Relaxed structures from a DFT study of Ru at the coincidence interface of Cu(111) with N-terminated WC-type TaN(0001)

They can include metastable forms and reference structures, such as a clean host or a free molecule. Learned potentials proposed many of the starting structures, and made any amorphous part.

A slab (Cu84N36RuTa27, net moment 1.4 μB), relaxed in r2SCAN with the first 30 atoms held:
148
Lattice="7.5849 4.3791 0 -7.5849 4.3791 0 0 0 35.15" pbc="T T F"
Ta 0.838 1.462 13.418
Ta -1.683 2.925 13.418
Ta 3.374 2.925 13.418
Ta -4.218 4.389 13.418
Ta 0.839 4.39 13.418
Ta 5.895 4.39 13.418
Ta -1.69 5.841 13.418
Ta 3.366 5.841 13.418
Ta 0.846 7.304 13.418
N -3.373 2.926 14.565
N 1.684 2.925 14.565
N -0.845 7.305 14.565
N -0.845 1.466 14.683
N -5.901 4.385 14.675
N -0.845 4.385 14.675
N 4.212 4.385 14.675
N -3.373 5.845 14.683
N 1.684 5.845 14.683
Cu 0.448 0.782 16.236
Cu -0.899 2.927 16.236
Cu 4.157 2.927 16.236
Cu -4.612 5.067 16.236
Cu 0.445 5.067 16.236
Cu 5.502 5.067 16.236
Cu -2.08 5.161 16.236
Cu 2.977 5.161 16.236
Cu 1.629 7.306 16.236
Cu -3.373 2.926 16.441
Cu 1.684 2.925 16.441
Cu -0.845 7.305 16.441
Ru -0.001 0.005 5.473
N -0.858 1.489 6.416
N -5.873 4.385 6.416
N -0.858 7.28 6.416
N -3.384 2.905 6.459
N 1.677 2.914 6.478
N -0.821 4.385 6.459
N 4.226 4.385 6.478
N -3.384 5.865 6.459
N 1.678 5.855 6.478
Ta 3.373 2.918 7.487
Ta -1.707 2.959 7.545
Ta -4.177 4.385 7.546
Ta 0.833 4.385 7.488
Ta -1.707 5.811 7.546
Ta 3.373 5.852 7.488
Ta 0.841 1.467 7.622
Ta 5.896 4.385 7.622
Ta 0.842 7.304 7.623
N -0.842 1.461 9.1
N -3.368 2.934 9.102
N 1.681 2.921 9.103
N -5.907 4.385 9.1
N -0.855 4.386 9.102
N 4.217 4.385 9.103
N -3.368 5.836 9.101
N 1.681 5.849 9.103
N -0.842 7.31 9.1
Ta 0.842 1.468 10.519
Ta -1.688 2.926 10.506
Ta 3.369 2.925 10.5
Ta -4.215 4.385 10.506
Ta 0.84 4.385 10.5
Ta 5.895 4.385 10.519
Ta -1.687 5.845 10.506
Ta 3.369 5.846 10.5
Ta 0.842 7.303 10.519
N -0.845 1.466 11.935
N -3.374 2.924 11.922
N 1.686 2.929 11.924
N -5.901 4.385 11.934
N -0.843 4.385 11.927
N 4.208 4.385 11.929
N -3.374 5.846 11.928
N 1.685 5.842 11.93
N -0.845 7.305 11.929
Cu -5.901 4.385 18.298
Cu -0.844 4.385 18.298
Cu 4.213 4.385 18.298
Cu -2.102 2.175 18.366
Cu 0.399 2.2 18.366
Cu 2.955 2.175 18.366
Cu -3.357 4.401 18.365
Cu 1.7 4.401 18.365
Cu 6.756 4.401 18.365
Cu -2.129 6.579 18.366
Cu 0.426 6.554 18.365
Cu 2.928 6.579 18.366
Cu -0.843 1.466 20.435
Cu 1.683 1.458 20.412
Cu -4.639 3.661 20.411
Cu -2.099 3.657 20.411
Cu 0.417 3.661 20.411
Cu 2.957 3.657 20.411
Cu 5.474 3.661 20.411
Cu -3.371 5.846 20.435
Cu -0.846 5.838 20.411
Cu 1.685 5.846 20.435
Cu 4.211 5.838 20.411
Cu 0.429 8.036 20.411
Cu 0.425 0.736 22.487
Cu -3.368 2.926 22.474
Cu -0.84 2.929 22.486
Cu 1.689 2.926 22.474
Cu 4.217 2.929 22.486
Cu -4.634 5.115 22.487
Cu -2.103 5.115 22.486
Cu 0.422 5.115 22.487
Cu 2.953 5.115 22.486
Cu 5.479 5.115 22.487
Cu -0.84 7.306 22.474
Cu 1.689 7.308 22.486
Cu -2.103 2.197 24.549
Cu 0.427 2.198 24.549
Cu 2.954 2.197 24.549
Cu -3.366 4.386 24.549
Cu 1.69 4.386 24.549
Cu 6.747 4.386 24.549
Cu -2.101 6.577 24.549
Cu 0.425 6.577 24.549
Cu 2.955 6.577 24.549
Cu -5.895 4.387 24.551
Cu -0.839 4.387 24.551
Cu 4.218 4.387 24.551
Cu -0.835 1.469 26.608
Cu 1.693 1.469 26.609
Cu -4.627 3.658 26.609
Cu -2.099 3.658 26.609
Cu 0.429 3.658 26.609
Cu 2.957 3.658 26.609
Cu 5.486 3.658 26.609
Cu -3.363 5.848 26.608
Cu -0.835 5.848 26.609
Cu 1.694 5.848 26.608
Cu 4.222 5.848 26.609
Cu 0.429 8.037 26.609
Cu 0.429 0.738 28.65
Cu -3.363 2.928 28.65
Cu -0.835 2.928 28.651
Cu 1.693 2.928 28.65
Cu 4.221 2.928 28.651
Cu -4.628 5.117 28.651
Cu -2.099 5.117 28.65
Cu 0.429 5.117 28.651
Cu 2.957 5.117 28.65
Cu 5.485 5.117 28.65
Cu -0.835 7.307 28.65
Cu 1.693 7.307 28.651
